Relaxed crystal structures

Mn3FeO4F4 (C2), relaxed in r2SCAN+U:
{"group": "C2", "cell": {"a": 6.445, "b": 6.515, "c": 6.172, "beta": 88.39}, "sites": [["Fe", "2a", 0, 0.032, 0], ["Mn", "2b", 0, 0.9656, 0.5], ["Mn", "4c", 0.9722, 0.4984, 0.249], ["O", "2a", 0, 0.3255, 0], ["O", "2b", 0, 0.6716, 0.5], ["O", "4c", 0.6807, 0.4919, 0.253], ["F", "2a", 0, 0.7215, 0], ["F", "2b", 0, 0.2679, 0.5], ["F", "4c", 0.28, 0.5012, 0.2384]]}

Mn4O3F4 (Fdd2), relaxed in r2SCAN+U:
{"group": "Fdd2", "cell": {"a": 10.145, "b": 9.923, "c": 10.208}, "sites": [["Mn", "16b", 0.1203, 0.1219, 0.125], ["Mn", "16b", 0.0956, 0.8641, 0.3408], ["O", "16b", 0.1909, -0.0024, 0.0015], ["O", "8a", 0, 0, 0.2078], ["F", "16b", 0.0072, 0.24, -0.0045], ["F", "8a", 0, 0, 0.8035], ["F", "8a", 0, 0, 0.4928]]}

MnOF (Pnma), relaxed in r2SCAN+U:
{"group": "Pbnm", "cell": {"a": 5.157, "b": 10.41, "c": 2.869}, "sites": [["Mn", "4c", -0.034, 0.8445, 0.25], ["O", "4c", 0.8507, 0.2237, 0.25], ["F", "4c", 0.1919, 0.052, 0.25]]}
